Relaxed structures from a DFT study of the asymmetric 48.2° grain boundary (5 -7 1)/(-1 -1 1) (Σ15) in L12 Al3Li

They can include metastable forms and reference structures, such as a clean host or a free molecule. Learned potentials proposed many of the starting structures, and made any amorphous part.

A form of the boundary (192 Al and 64 Li atoms), relaxed in r2SCAN:
256
Lattice="9.8003 0 0.0083 4.9001 14.1455 -0.0039 -4.6033 2.0823 30.3002" pbc="T T T"
Al 0 0 0
Li 2.45 7.073 0
Al 7.35 7.073 0
Li 8.986 4.809 0.439
Al 4.084 4.803 0.46
Al 6.534 11.887 0.456
Al 11.429 11.884 0.458
Al 0.821 2.543 0.913
Li 5.72 2.536 0.907
Al 3.268 9.608 0.923
Al 8.166 9.617 0.906
Li 2.456 0.294 1.421
Al 7.357 0.273 1.394
Al 4.9 7.355 1.408
Al 9.81 7.355 1.406
Al 1.635 5.094 1.842
Al 6.543 5.083 1.83
Li 4.086 12.166 1.847
Al 8.983 12.165 1.842
Al 3.26 2.81 2.345
Al 8.165 2.822 2.314
Al 5.716 9.899 2.327
Li 10.623 9.893 2.317
Li 7.368 7.642 2.747
Al 0.014 0.576 2.79
Al 4.904 0.564 2.799
Al 2.452 7.632 2.794
Al 8.983 5.34 3.182
Li 4.079 5.355 3.195
Al 6.534 12.438 3.229
Al 11.441 12.439 3.222
Li 0.824 3.07 3.629
Al 5.743 3.07 3.607
Al 8.166 10.157 3.618
Al 3.275 10.163 3.677
Li 7.361 0.832 4.201
Al 4.941 7.9 4.224
Al 9.8 7.945 4.247
Al 2.479 0.857 4.279
Al 6.53 5.693 4.538
Al 1.615 5.696 4.589
Al 4.085 12.783 4.607
Li 8.992 12.764 4.58
Al 8.126 3.333 5.129
Li 5.676 10.406 5.127
Al 10.601 10.457 5.106
Al 3.205 3.385 5.152
Al 0.013 1.138 5.677
Al 4.919 1.146 5.689
Li 2.495 8.216 5.698
Al 7.364 8.186 5.669
Al 4.046 5.884 5.921
Al 8.906 5.9 5.906
Al 6.449 12.975 5.928
Al 11.418 12.989 5.955
Al 0.776 3.738 6.209
Al 5.698 3.726 6.2
Al 8.189 10.771 6.191
Al 3.241 10.855 6.29
Li 2.536 1.113 7.367
Li 9.904 8.205 7.423
Li 7.424 1.148 7.452
Li 5.056 8.157 7.47
Al 2.698 3.872 8.127
Al 7.581 3.875 8.149
Al 2.698 6.647 8.195
Al 7.542 6.687 8.197
Al 5.102 10.934 8.235
Li 10.002 10.937 8.184
Li 5.041 13.759 8.231
Al 9.907 13.782 8.17
Al 0.072 2.404 8.336
Al 5.157 5.322 8.345
Al 7.439 9.474 8.315
Al 7.531 12.391 8.291
Al 5.006 2.37 8.377
Li 10.007 5.298 8.352
Al 2.633 9.426 8.385
Al 12.369 12.367 8.408
Li 1.828 2.439 10.489
Al 6.737 2.479 10.508
Al 1.839 5.265 10.529
Al 4.235 6.718 10.521
Al 9.124 6.717 10.536
Al 6.663 8.076 10.531
Al 4.263 9.513 10.526
Al 9.129 9.488 10.513
Al 9.166 12.333 10.538
Al -0.641 1.028 10.555
Al 4.244 0.985 10.574
Al 4.249 3.869 10.574
Al 9.159 3.879 10.572
Li 6.725 5.282 10.589
Li 1.743 8.063 10.555
Li 6.695 10.945 10.578
Al 11.572 10.898 10.565
Al 4.25 12.352 10.553
Al 6.701 13.766 10.557
Li 11.599 13.798 10.563
Al 0.983 1.035 12.834
Al 5.876 1.047 12.84
Al 0.989 3.856 12.847
Al 5.887 3.852 12.847
Al 3.414 8.108 12.841
Li 8.321 8.107 12.835
Li 3.429 10.933 12.842
Al 8.337 10.924 12.841
Al 5.888 12.355 12.849
Al 3.429 2.44 12.858
Li 8.333 2.454 12.859
Li 3.428 5.287 12.859
Al 8.346 5.289 12.854
Al 0.978 6.69 12.859
Al 5.873 6.689 12.857
Al 5.881 9.517 12.851
Al 10.77 9.513 12.859
Al 10.774 12.348 12.859
Li 8.331 13.749 12.876
Al 3.426 13.758 12.863
Al 0.159 2.442 15.149
Al 2.614 9.52 15.149
Al 5.057 10.933 15.143
Al 2.611 15.178 15.149
Al 7.511 15.178 15.149
Li 5.06 2.447 15.152
Al 2.608 3.862 15.154
Al 7.512 3.865 15.152
Li 0.161 5.274 15.152
Al 5.065 5.278 15.162
Al 2.612 6.692 15.152
Al 7.509 6.691 15.156
Al 0.161 8.105 15.153
Li 5.061 8.105 15.153
Al 7.511 9.519 15.153
Li 9.962 10.937 15.153
Al 2.611 12.346 15.154
Al 7.514 12.349 15.152
Li 5.063 13.764 15.153
Al 9.964 13.768 15.157
Li 1.792 2.461 17.43
Al 6.697 2.452 17.442
Al -0.651 3.863 17.446
Al -0.648 6.697 17.446
Al 4.25 9.522 17.448
Al 9.145 9.52 17.447
Li 6.695 10.924 17.447
Li 1.79 13.756 17.446
Al 6.694 13.77 17.448
Al 4.235 3.856 17.456
Al 1.786 5.286 17.465
Li 6.694 5.278 17.463
Al 4.241 6.693 17.455
Li 1.802 8.104 17.47
Al 6.708 8.102 17.464
Al 1.777 10.922 17.451
Al 4.236 12.358 17.458
Al 9.134 12.354 17.459
Al 4.247 15.163 17.466
Al 9.14 15.175 17.471
Li -1.476 2.413 19.742
Al 3.421 2.445 19.749
Al -1.45 5.312 19.741
Li 3.428 5.266 19.727
Li 3.398 10.928 19.717
Al 0.964 12.331 19.733
Al 5.874 12.342 19.732
Al 5.879 15.226 19.731
Al 0.956 3.877 19.767
Al 5.873 3.859 19.752
Al 0.994 6.722 19.792
Al 5.86 6.697 19.779
Al 3.459 8.134 19.774
Li 8.38 8.147 19.75
Al 0.999 9.494 19.77
Al 5.887 9.492 19.784
Al 8.283 10.945 19.776
Al 3.386 13.732 19.798
Li 8.295 13.771 19.816
Al 10.764 15.182 19.751
Al -2.246 3.843 21.897
Al 7.49 6.784 21.921
Al 5.117 13.84 21.929
Al 2.592 3.82 22.015
Al 2.683 6.736 21.99
Li 0.116 10.913 21.953
Al 4.966 10.888 21.96
Al 10.051 13.806 21.97
Al 0.216 2.428 22.135
Li 5.082 2.451 22.075
Li 0.121 5.273 22.121
Al 5.02 5.276 22.071
Al 2.581 9.523 22.108
Al 7.424 9.563 22.11
Al 2.542 12.336 22.157
Al 7.425 12.339 22.179
Li 5.067 8.054 22.835
Li 0.219 8.006 22.883
Li 2.699 15.062 22.853
Li 7.587 15.098 22.938
Al 6.882 5.355 24.015
Al 1.934 5.44 24.114
Al 4.425 12.484 24.105
Al 9.347 12.472 24.097
Al -1.295 3.221 24.35
Al 3.674 3.235 24.377
Al 1.217 10.311 24.4
Al 6.077 10.326 24.385
Al 2.759 8.025 24.636
Li 7.628 7.994 24.608
Al 5.203 15.064 24.616
Al 10.11 15.073 24.628
Al -0.478 5.753 25.2
Li 4.447 5.804 25.178
Al 6.918 12.826 25.153
Al 1.997 12.877 25.177
Li 1.13 3.447 25.725
Al 6.038 3.427 25.699
Al 8.508 10.514 25.716
Al 3.593 10.517 25.767
Al 7.644 15.353 26.026
Al 0.323 8.266 26.059
Al 5.182 8.31 26.081
Li 2.762 15.378 26.104
Al 6.848 6.048 26.629
Al 1.956 6.053 26.688
Al 4.38 13.141 26.699
Li 9.298 13.141 26.676
Al -1.319 3.771 27.083
Al 3.589 3.772 27.076
Al 1.14 10.87 27.123
Li 6.044 10.855 27.111
Al 7.671 8.579 27.512
Al 5.218 15.646 27.506
Al 10.109 15.635 27.515
Li 2.755 8.569 27.558
Li -0.5 6.317 27.989
Al 4.407 6.311 27.978
Al 1.958 13.388 27.991
Al 6.863 13.4 27.96
Al 1.14 4.046 28.464
Li 6.037 4.045 28.459
Al 3.58 11.128 28.475
Al 8.488 11.117 28.463
Al 0.313 8.855 28.899
Al 5.222 8.856 28.897
Al 2.766 15.938 28.911
Li 7.667 15.917 28.885
Al 1.957 6.594 29.4
Al 6.854 6.602 29.382
Li 4.403 13.675 29.398
Al 9.302 13.667 29.392
Al -1.307 4.326 29.848
Al 3.589 4.324 29.849
Al 6.038 11.407 29.845
Li 1.137 11.402 29.866
Al 0.297 2.082 30.3

A form of the boundary (192 Al and 64 Li atoms), relaxed in r2SCAN:
256
Lattice="9.8003 0 -0.0011 4.9001 14.1455 0.0002 -4.629 2.1354 30.314" pbc="T T T"
Al 0 0 0
Al 4.9 0 0
Li 2.45 7.073 0
Al 7.35 7.073 0
Li 8.984 4.81 0.442
Al 4.087 4.804 0.461
Al 6.532 11.884 0.458
Al 11.427 11.885 0.458
Al 0.824 2.544 0.912
Li 5.72 2.534 0.912
Al 3.268 9.611 0.925
Al 8.162 9.618 0.905
Li 2.457 0.295 1.425
Al 7.355 0.276 1.397
Al 4.903 7.355 1.414
Al 9.81 7.356 1.4
Al 1.636 5.09 1.831
Al 6.544 5.081 1.831
Li 4.084 12.167 1.847
Al 8.978 12.166 1.843
Al 3.263 2.81 2.346
Al 8.169 2.826 2.312
Al 5.713 9.899 2.329
Li 10.617 9.897 2.313
Al 0.014 0.58 2.794
Al 4.904 0.568 2.805
Al 2.452 7.638 2.784
Li 7.368 7.643 2.756
Al 8.977 5.341 3.175
Li 4.081 5.353 3.195
Al 6.528 12.443 3.231
Al 11.437 12.437 3.218
Li 0.827 3.076 3.625
Al 5.737 3.074 3.612
Al 8.163 10.16 3.618
Al 3.273 10.166 3.678
Li 7.363 0.846 4.205
Al 4.942 7.893 4.232
Al 9.8 7.949 4.237
Al 2.474 0.863 4.279
Al 6.534 5.685 4.546
Al 1.618 5.698 4.551
Al 4.08 12.784 4.598
Li 8.985 12.763 4.583
Al 8.14 3.352 5.128
Li 5.676 10.403 5.132
Al 10.595 10.462 5.104
Al 3.207 3.384 5.173
Al 4.911 1.147 5.686
Al -0.001 1.152 5.681
Li 2.481 8.232 5.68
Al 7.364 8.178 5.685
Al 4.027 5.901 5.918
Al 8.921 5.919 5.896
Al 6.433 12.985 5.931
Al 11.418 12.995 5.948
Al 5.688 3.726 6.214
Al 0.784 3.764 6.203
Al 8.184 10.77 6.195
Al 3.236 10.863 6.29
Li 2.508 1.144 7.361
Li 7.392 1.209 7.437
Li 9.887 8.208 7.433
Li 5.013 8.191 7.453
Al 2.624 3.931 8.172
Al 7.544 3.924 8.189
Al 2.614 6.69 8.179
Al 7.512 6.699 8.205
Al 5.083 10.968 8.242
Li 9.98 10.961 8.189
Li 5.01 13.79 8.23
Al 9.881 13.795 8.151
Al 0.043 2.451 8.343
Al 5.093 5.334 8.341
Al 9.976 5.371 8.345
Al 7.418 9.495 8.324
Al 7.509 12.409 8.29
Li 4.983 2.428 8.379
Al 2.611 9.457 8.393
Al 12.345 12.39 8.401
Al 4.24 1.03 10.548
Li 1.819 2.463 10.484
Al 6.717 2.512 10.512
Al 4.195 6.755 10.502
Al 6.635 8.116 10.536
Al 9.105 9.527 10.523
Al 4.239 9.556 10.533
Al 9.142 12.364 10.544
Al 6.685 13.808 10.549
Li 11.576 13.851 10.539
Al -0.667 1.07 10.566
Al 4.221 3.883 10.559
Al 9.139 3.919 10.588
Al 1.807 5.306 10.565
Li 6.677 5.316 10.594
Al 9.094 6.761 10.551
Li 1.72 8.11 10.574
Al 11.553 10.935 10.569
Li 6.667 10.984 10.583
Al 4.221 12.39 10.555
Al 0.957 1.071 12.838
Al 5.848 1.076 12.843
Al 0.96 3.894 12.849
Al 3.392 8.137 12.843
Li 8.296 8.147 12.85
Li 3.407 10.965 12.848
Al 8.313 10.961 12.844
Al 5.865 12.394 12.848
Al 3.404 2.475 12.867
Li 8.301 2.484 12.869
Al 5.864 3.885 12.851
Li 3.417 5.311 12.856
Al 8.323 5.328 12.863
Al 0.953 6.721 12.869
Al 5.85 6.723 12.862
Al 10.747 9.546 12.863
Al 5.859 9.553 12.852
Al 10.749 12.385 12.856
Al 3.397 13.789 12.865
Li 8.309 13.791 12.861
Al 2.584 1.069 15.157
Al 7.484 1.069 15.156
Al 0.135 2.475 15.161
Li 5.034 2.484 15.161
Al 2.586 3.894 15.16
Al 7.482 3.902 15.157
Li 0.132 5.305 15.156
Al 5.036 5.313 15.162
Al 2.585 6.724 15.159
Al 7.481 6.729 15.16
Li 5.034 8.141 15.157
Al 9.934 8.141 15.156
Al 2.587 9.553 15.154
Al 7.483 9.559 15.155
Al 5.032 10.969 15.152
Li 9.936 10.977 15.158
Al 2.586 12.38 15.156
Al 7.483 12.388 15.153
Li 5.034 13.799 15.153
Al 9.933 13.808 15.152
Al 6.671 2.493 17.448
Al 9.115 9.561 17.444
Al 1.745 10.954 17.45
Li 1.767 13.799 17.445
Al 6.664 13.807 17.446
Li 1.759 2.491 17.452
Al -0.681 3.897 17.458
Al 4.203 3.888 17.466
Al 1.755 5.322 17.469
Li 6.661 5.318 17.465
Al -0.679 6.736 17.45
Al 4.209 6.73 17.461
Li 1.772 8.136 17.464
Al 6.676 8.146 17.47
Al 4.218 9.559 17.451
Li 6.651 10.971 17.458
Al 4.204 12.398 17.463
Al 9.108 12.388 17.464
Al 4.22 15.206 17.471
Al 9.111 15.212 17.475
Al -1.485 5.347 19.745
Li 3.401 5.299 19.73
Li 8.348 8.172 19.739
Li 3.391 10.966 19.719
Al 8.261 10.976 19.748
Al 0.929 12.363 19.725
Al 10.735 15.213 19.748
Li -1.508 2.432 19.775
Al 3.383 2.474 19.764
Al 0.926 3.918 19.77
Al 5.847 3.893 19.759
Al 5.829 6.727 19.781
Al 0.964 6.755 19.79
Al 3.433 8.167 19.777
Al 0.974 9.521 19.763
Al 5.873 9.528 19.811
Al 5.847 12.4 19.755
Al 3.351 13.771 19.801
Li 8.249 13.82 19.829
Al 5.828 15.252 19.765
Al -2.277 3.892 21.912
Al 7.457 6.825 21.92
Li 5.085 13.855 21.934
Al 2.559 3.874 22.023
Al 2.65 6.787 21.99
Al 0.092 10.911 21.969
Al 4.975 10.948 21.972
Al 10.025 13.832 21.971
Li 5.058 2.492 22.083
Li 0.088 5.322 22.124
Al 4.985 5.315 22.071
Al 2.556 9.584 22.108
Al 7.455 9.592 22.135
Al 2.524 12.359 22.124
Al 7.444 12.351 22.141
Al 0.187 2.488 22.162
Li 0.181 8.075 22.881
Li 5.055 8.092 22.86
Li 2.676 15.074 22.877
Li 7.561 15.139 22.952
Al 6.832 5.419 24.023
Al 1.885 5.512 24.119
Al 9.285 12.519 24.11
Al 4.38 12.557 24.099
Al -1.35 3.288 24.365
Al 3.635 3.297 24.382
Al 1.147 10.363 24.417
Al 6.041 10.381 24.396
Al 2.704 8.105 24.628
Li 7.588 8.05 24.634
Al 5.157 15.136 24.628
Al 10.069 15.131 24.632
Al 6.861 12.899 25.14
Al -0.527 5.82 25.21
Li 4.392 5.879 25.181
Al 1.928 12.93 25.185
Li 1.083 3.519 25.731
Al 5.988 3.499 25.716
Al 3.534 10.597 25.767
Al 8.45 10.584 25.762
Al 7.594 15.42 26.034
Al 0.268 8.333 26.076
Al 5.126 8.389 26.082
Li 2.705 15.437 26.108
Al 6.796 6.117 26.635
Al 1.905 6.122 26.696
Al 4.331 13.209 26.701
Li 9.241 13.207 26.688
Al -1.369 3.845 27.095
Al 3.54 3.84 27.083
Al 1.091 10.941 27.138
Li 5.987 10.929 27.119
Al 7.616 8.645 27.53
Al 5.164 15.715 27.508
Al 10.054 15.703 27.519
Li 2.7 8.639 27.558
Li -0.549 6.385 28.001
Al 4.355 6.383 27.984
Al 1.899 13.457 28.001
Al 6.806 13.472 27.967
Al 1.09 4.116 28.47
Li 5.984 4.115 28.466
Al 3.524 11.202 28.482
Al 8.432 11.192 28.482
Al 0.258 8.927 28.913
Al 5.165 8.928 28.9
Al 2.713 16.006 28.917
Li 7.611 15.988 28.889
Al 1.906 6.665 29.408
Al 6.8 6.671 29.389
Li 4.348 13.749 29.402
Al 9.244 13.739 29.402
Al -1.359 4.397 29.856
Al 3.536 4.399 29.855
Li 1.084 11.472 29.872
Al 5.981 11.479 29.853

A form of the boundary (204 Al and 68 Li atoms), relaxed in r2SCAN:
272
Lattice="9.8003 0 -0.0005 4.9001 14.1455 -0.0072 1.8694 -6.9822 32.1983" pbc="T T T"
Al 0 0 0
Al 4.9 0 0
Li 2.45 7.073 0
Al 7.35 7.073 0
Al 4.083 4.8 0.461
Li 8.981 4.804 0.459
Al 6.546 11.879 0.454
Al 11.436 11.879 0.464
Li 5.717 2.546 0.936
Al 10.62 2.546 0.93
Al 8.17 9.616 0.931
Al 13.067 9.616 0.937
Li 2.451 0.281 1.381
Al 7.35 0.271 1.39
Al 4.897 7.35 1.389
Al 9.797 7.353 1.377
Al 6.536 5.081 1.844
Al 11.432 5.088 1.814
Li 13.888 12.14 1.813
Al 8.989 12.154 1.829
Al 3.273 2.831 2.331
Al 8.169 2.824 2.341
Al 5.722 9.889 2.325
Li 10.617 9.901 2.348
Al 9.804 0.55 2.741
Al 4.904 0.558 2.767
Li 7.351 7.633 2.767
Al 12.244 7.623 2.758
Li 4.085 5.353 3.239
Al 8.982 5.368 3.243
Al 6.536 12.434 3.23
Al 11.43 12.422 3.259
Al 5.732 3.109 3.706
Li 10.635 3.108 3.688
Al 8.173 10.184 3.711
Al 13.072 10.177 3.728
Al 2.437 0.808 4.132
Li 7.344 0.823 4.121
Al 4.902 7.903 4.144
Al 9.785 7.903 4.157
Al 11.43 5.625 4.541
Li 8.988 12.686 4.55
Al 13.896 12.676 4.527
Al 6.541 5.628 4.597
Li 5.726 10.459 5.137
Al 3.257 3.411 5.15
Al 8.203 3.366 5.168
Al 10.637 10.462 5.201
Al 4.889 1.159 5.481
Al 9.797 1.151 5.451
Li 12.246 8.219 5.49
Al 7.346 8.251 5.532
Al 1.593 -1.191 6.036
Al 4.064 5.92 6.021
Al 6.472 -1.158 6.074
Li 8.947 5.862 6.071
Al 10.637 3.639 6.616
Li 5.737 3.672 6.606
Al 8.169 10.763 6.604
Al 13.076 10.751 6.613
Li 2.383 1.365 6.817
Al 7.296 1.357 6.847
Al 9.708 8.446 6.85
Al 4.868 8.452 6.876
Al 4.05 -0.788 7.134
Al 8.963 -0.802 7.123
Al 11.462 6.241 7.12
Al 6.496 6.317 7.216
Li 3.344 3.662 8.334
Li 10.676 10.729 8.287
Li 8.268 3.644 8.372
Li 5.773 10.777 8.376
Al 1.011 -0.652 9.093
Al 5.928 -0.69 9.092
Al 5.874 2.107 9.101
Al 10.767 2.146 9.124
Li 13.228 6.393 9.141
Li 8.271 9.223 9.147
Al 13.142 9.234 9.089
Al 10.673 4.959 9.24
Al 8.321 6.408 9.183
Al 10.761 7.855 9.22
Al 3.434 0.794 9.282
Al 8.361 0.779 9.281
Al 5.861 4.896 9.32
Al 5.799 7.826 9.338
Al 8.225 12.028 9.278
Al 13.144 11.968 9.293
Li 5.059 -2.108 11.445
Al 9.969 -2.06 11.436
Al 9.894 3.538 11.441
Al 2.586 -0.656 11.511
Al 7.484 -0.672 11.508
Al 5.079 0.725 11.483
Li 9.939 0.75 11.526
Al 2.544 2.192 11.5
Al 7.446 2.191 11.45
Li 4.974 3.541 11.502
Al 7.486 4.983 11.464
Al 12.351 4.959 11.456
Al 5.001 6.368 11.506
Li 9.919 6.408 11.513
Al 7.467 7.82 11.494
Al 12.392 7.801 11.479
Al 9.928 9.233 11.485
Li 5.026 9.266 11.493
Al 7.482 10.643 11.49
Al 12.374 10.591 11.504
Li 1.753 -2.081 13.803
Al 6.659 -2.093 13.799
Al 4.212 -0.667 13.785
Al 9.119 -0.681 13.789
Li 6.664 0.753 13.809
Al 11.576 0.757 13.796
Al 4.201 2.155 13.808
Al 9.104 2.157 13.792
Al 6.643 3.575 13.783
Li 11.541 3.585 13.785
Al 4.192 4.981 13.8
Al 9.104 4.992 13.79
Li 6.652 6.4 13.784
Al 11.554 6.399 13.781
Al 9.108 7.83 13.789
Al 13.996 7.818 13.797
Al 6.646 9.228 13.807
Li 11.548 9.22 13.812
Al 9.099 10.647 13.78
Al 13.998 10.657 13.778
Al 3.386 -2.091 16.095
Li 8.287 -2.086 16.097
Al 5.839 -0.668 16.102
Al 10.737 -0.67 16.101
Li 3.387 0.74 16.092
Al 8.293 0.745 16.106
Al 5.833 2.158 16.104
Al 10.733 2.16 16.097
Al 3.384 3.574 16.097
Li 8.284 3.574 16.097
Al 5.836 4.988 16.098
Al 10.735 4.989 16.091
Al 8.276 6.402 16.089
Li 13.181 6.407 16.103
Al 5.831 7.817 16.094
Al 10.73 7.815 16.093
Li 8.281 9.234 16.098
Al 13.182 9.239 16.1
Al 5.834 10.647 16.09
Al 10.734 10.647 16.09
Al 2.571 -3.509 18.417
Al 7.469 -3.5 18.415
Li 5.02 -2.072 18.383
Al 9.923 -2.081 18.388
Al 2.572 -0.671 18.398
Al 7.46 -0.682 18.406
Al 5.014 0.748 18.414
Li 9.916 0.747 18.411
Al 7.464 2.156 18.405
Al 12.376 2.167 18.395
Li 5.027 3.563 18.41
Al 9.925 3.573 18.412
Al 7.464 4.991 18.403
Al 12.367 4.993 18.387
Al 4.993 6.39 18.399
Li 9.904 6.395 18.386
Al 7.449 7.828 18.406
Al 12.356 7.814 18.41
Al 9.909 9.241 18.396
Li 14.815 9.229 18.392
Al 9.086 -3.496 20.704
Al 4.194 -3.443 20.691
Al 6.64 -2.085 20.71
Li 11.542 -2.118 20.702
Al 4.176 -0.654 20.716
Al 9.101 -0.672 20.701
Li 6.649 0.74 20.682
Al 11.567 0.779 20.689
Al 4.218 2.188 20.739
Al 9.082 2.164 20.731
Li 11.595 3.606 20.693
Al 9.122 4.957 20.745
Al 14.024 4.956 20.695
Li 6.629 6.398 20.669
Al 11.489 6.423 20.712
Al 9.084 7.82 20.687
Al 13.982 7.803 20.684
Al 6.674 3.61 20.754
Al 6.599 9.207 20.759
Li 11.509 9.256 20.75
Al 8.344 -4.881 22.917
Al 3.424 -4.82 22.902
Al 10.769 -0.679 22.857
Al 10.708 2.252 22.875
Al 8.207 6.368 22.914
Al 13.134 6.354 22.913
Li 8.297 -2.076 23.048
Al 5.807 -0.707 22.975
Al 8.247 0.739 23.012
Al 5.895 2.189 22.955
Al 3.426 -2.086 23.106
Li 3.34 0.755 23.054
Al 5.801 5.001 23.071
Al 10.695 5.04 23.094
Al 10.64 7.838 23.103
Al 15.557 7.8 23.102
Li 10.796 -3.63 23.819
Li 8.3 3.503 23.823
Li 5.892 -3.582 23.908
Li 13.224 3.485 23.861
Al 10.072 0.831 24.979
Al 5.106 0.907 25.075
Al 7.605 7.949 25.072
Al 12.518 7.935 25.061
Al 6.86 -1.299 25.345
Al 11.7 -1.305 25.319
Al 9.272 5.791 25.348
Li 14.185 5.782 25.378
Al 3.493 -3.603 25.582
Al 8.399 -3.616 25.591
Al 5.931 3.509 25.579
Li 10.831 3.475 25.589
Li 7.621 1.285 26.124
Al 10.096 8.305 26.12
Al 12.504 1.227 26.174
Al 14.975 8.339 26.159
Li 4.322 -1.072 26.705
Al 9.223 -1.104 26.663
Al 6.771 5.996 26.744
Al 11.679 5.989 26.714
Al 5.931 -3.314 26.994
Al 13.311 3.737 27.044
Al 8.366 3.782 27.027
Li 10.843 -3.312 27.058
Li 7.581 -5.538 27.645
Al 10.028 1.519 27.598
Al 2.672 -5.529 27.668
Al 5.138 1.522 27.654
Al 6.784 -0.755 28.038
Al 11.666 -0.755 28.051
Li 9.224 6.325 28.074
Al 14.132 6.34 28.063
Al 3.496 -3.029 28.467
Al 8.395 -3.037 28.484
Li 5.933 4.04 28.507
Al 10.836 4.039 28.489
Al 5.138 -5.274 28.936
Al 10.032 -5.286 28.965
Al 7.586 1.78 28.952
Li 12.483 1.795 28.956
Al 4.324 -0.475 29.437
Li 9.217 -0.485 29.428
Al 11.664 6.589 29.428
Al 6.765 6.598 29.454
Li 5.951 -2.753 29.847
Al 10.846 -2.742 29.87
Al 8.399 4.324 29.854
Al 13.295 4.316 29.864
Li 2.68 -4.993 30.382
Al 7.579 -5.006 30.366
Al 5.136 2.059 30.381
Al 10.032 2.067 30.351
Al 6.771 -0.205 30.818
Al 11.671 -0.202 30.806
Al 9.218 6.877 30.805
Li 14.117 6.867 30.814
Al 3.501 -2.469 31.258
Al 8.398 -2.468 31.264
Al 5.948 4.601 31.264
Li 10.851 4.601 31.259
Al 5.132 -4.731 31.731
Al 10.023 -4.731 31.741
Li 7.587 2.343 31.736
Al 12.485 2.347 31.734
